Relaxed surfaces of LaTiO3 (Pm-3m)

Miller indices refer to the conventional cell with roughly a = 3.9 Å. A slab's termination, or an adsorbate's site, needn't be the most stable one. Unless it was free, the lattice is the bulk crystal's, which may come from another functional.

A (100) slab (8 La, 24 O and 8 Ti atoms), relaxed in r2SCAN with the first 16 atoms held:
40
Lattice="3.9332 0 0 0 7.8663 0 0 0 31.3727" pbc="T T F"
O 1.967 0 13.72
O 0 1.967 13.72
Ti 1.967 1.967 13.72
O 1.967 3.933 13.72
O 0 5.9 13.72
Ti 1.967 5.9 13.72
La 0 0 15.686
O 1.967 1.967 15.686
La 0 3.933 15.686
O 1.967 5.9 15.686
O 1.967 0 17.653
O 0 1.967 17.653
Ti 1.967 1.967 17.653
O 1.967 3.933 17.653
O 0 5.9 17.653
Ti 1.967 5.9 17.653
O 1.967 6.414 7.868
La 0 7.728 8.121
O 0 1.909 9.75
Ti 1.967 5.881 9.697
Ti 1.967 2.061 9.797
O 1.967 3.951 9.923
O 0 6.008 9.898
O 1.967 0.005 10.047
La 0 4.04 11.604
La 0 0.064 11.728
O 1.967 1.927 11.762
O 1.967 5.83 11.766
O 1.967 1.897 19.607
La 0 3.998 19.645
O 1.967 5.86 19.611
La 0 0.107 19.769
O 1.967 3.938 21.326
O 1.967 0.018 21.45
O 0 2.075 21.474
O 0 5.842 21.623
Ti 1.967 5.994 21.576
Ti 1.967 1.948 21.676
La 0 3.795 23.252
O 1.967 2.481 23.504

A (100) slab (4 La, 12 O and 4 Ti atoms), relaxed in r2SCAN with the first 10 atoms held:
20
Lattice="3.9332 0 0 0 3.9332 0 0 0 29.4061" pbc="T T F"
O 1.967 0 11.753
O 0 1.967 11.753
Ti 1.967 1.967 11.753
La 0 0 13.72
O 1.967 1.967 13.72
O 1.967 0 15.686
O 0 1.967 15.686
Ti 1.967 1.967 15.686
La 0 0 17.653
O 1.967 1.967 17.653
O 1.966 0 7.938
Ti 1.966 1.967 7.927
O 3.933 1.967 7.939
La 0 0 9.592
O 1.966 1.967 9.799
Ti 1.972 1.967 19.639
O 3.926 1.967 19.602
O 1.997 0 19.667
La 0.177 0 21.388
O 1.692 1.967 21.672

A (110) slab (6 La, 18 O and 6 Ti atoms), relaxed in r2SCAN with the first 12 atoms held:
30
Lattice="3.9332 0 0 0 5.5623 0 0 0 32.327" pbc="T T F"
O 1.967 1.391 13.382
O 1.967 4.172 13.382
O 0 0 14.773
Ti 1.967 0 14.773
La 0 2.781 14.773
O 1.967 1.391 16.164
O 1.967 4.172 16.164
La 0 0 17.554
O 0 2.781 17.554
Ti 1.967 2.781 17.554
O 1.967 1.391 18.945
O 1.967 4.172 18.945
O 1.967 3.747 8.269
La 0 2.618 9.1
O 0 0.078 9.188
Ti 1.967 5.378 9.16
O 1.967 1.506 10.484
O 1.967 4.457 10.856
La 0 0.03 11.908
O 0 2.781 11.944
Ti 1.967 2.813 11.953
Ti 1.967 0.032 20.374
La 0 2.811 20.419
O 0 5.562 20.383
O 1.967 1.676 21.471
O 1.967 4.287 21.843
O 0 2.859 23.139
Ti 1.967 2.597 23.167
La 0 5.4 23.227
O 1.967 0.966 24.058

A (210) slab (6 La, 18 O and 6 Ti atoms), relaxed in r2SCAN with the first 10 atoms held:
30
Lattice="3.9332 0 0 0 8.7948 0 0 0 25.3143" pbc="T T F"
O 1.967 0 11.338
O 0 4.397 11.338
Ti 1.967 4.397 11.338
O 1.967 2.638 12.217
La 0 7.036 12.217
O 0 0.879 13.097
Ti 1.967 0.879 13.097
O 1.967 5.277 13.097
La 0 3.518 13.976
O 1.967 7.915 13.976
O 0 2.96 7.647
Ti 1.967 2.639 7.92
O 1.967 6.534 8.129
O 1.967 1.024 8.847
La 0 5.368 8.805
O 1.967 3.675 9.503
Ti 1.967 7.889 9.498
O 0 7.91 9.705
La 0 1.594 10.457
O 1.967 6.276 10.711
O 1.967 1.94 14.743
O 0 6.132 14.868
Ti 1.967 6.168 14.874
O 1.967 4.347 15.647
La 0 0.006 15.985
Ti 1.967 2.545 16.636
O 0 2.69 16.611
O 1.967 6.805 16.734
O 1.967 0.733 17.092
La 0 5.165 17.184

A (221) slab (16 La, 48 O and 16 Ti atoms), relaxed in r2SCAN with the first 34 atoms held:
80
Lattice="8.7948 0 0 -3.5179 10.5538 0 0 0 26.1285" pbc="T T F"
O 6.156 2.052 11.098
La 5.277 4.691 11.098
O 4.397 7.329 11.098
La 3.518 9.967 11.098
O 4.397 0 11.753
Ti -0.879 2.638 11.753
O 3.518 2.638 11.753
O 2.638 5.277 11.753
Ti -2.638 7.915 11.753
O 1.759 7.915 11.753
La 1.759 0.586 12.409
O 0.879 3.225 12.409
La 0 5.863 12.409
O -0.879 8.502 12.409
O 7.915 1.173 13.064
Ti 2.638 3.811 13.064
O 7.036 3.811 13.064
O 6.156 6.45 13.064
Ti 0.879 9.088 13.064
O 5.277 9.088 13.064
La 5.277 1.759 13.72
O 4.397 4.397 13.72
La 3.518 7.036 13.72
O 2.638 9.674 13.72
O 2.638 2.345 14.375
O 1.759 4.984 14.375
Ti 6.156 4.984 14.375
O 0.879 7.622 14.375
O 0 10.261 14.375
Ti 4.397 10.261 14.375
O 0.879 0.293 15.031
La 0 2.932 15.031
O -0.879 5.57 15.031
La -1.759 8.209 15.031
O 5.106 9.638 7.701
O 6.728 4.944 8.109
Ti 3.29 9.896 8.135
O 0.576 2.205 8.331
O -0.965 7.506 8.358
La 6.855 2.629 8.635
La 5.423 7.431 8.607
Ti 0.546 0.416 8.995
O 5.425 0.329 9.076
Ti -0.81 5.757 9.136
O 2.834 8.324 9.122
O 4.436 3.047 9.308
O 3.827 5.641 9.282
La 2.016 3.484 9.647
O 0.992 5.969 9.734
O 2.603 0.82 9.806
La 0.021 9 9.771
O -2.54 9.213 10.208
Ti 4.388 1.472 10.346
O -0.844 4.016 10.333
Ti 2.697 6.717 10.321
O -1.796 6.474 10.594
O -0.008 1.139 10.71
O 6.246 3.291 15.43
O 4.625 8.608 15.525
Ti 2.635 0.898 15.797
O 5.276 6.023 15.828
Ti 0.885 6.119 15.779
O 7.144 0.799 15.876
O 2.675 6.584 16.32
O 4.434 1.496 16.35
La 3.683 3.991 16.372
La 1.339 9.315 16.492
O -0.122 7.397 16.797
O -1.074 9.895 16.861
O 1.559 2.062 17.01
Ti 4.223 7.482 17.009
Ti 6.38 2.271 17.126
O 0.634 4.635 17.068
La -1.76 5.624 17.528
La 5.284 10.314 17.488
O 3.281 8.941 17.76
O 5.374 3.777 17.855
Ti 0.248 3.02 17.995
O 5.774 7.624 17.959
O 7.741 1.705 18.421
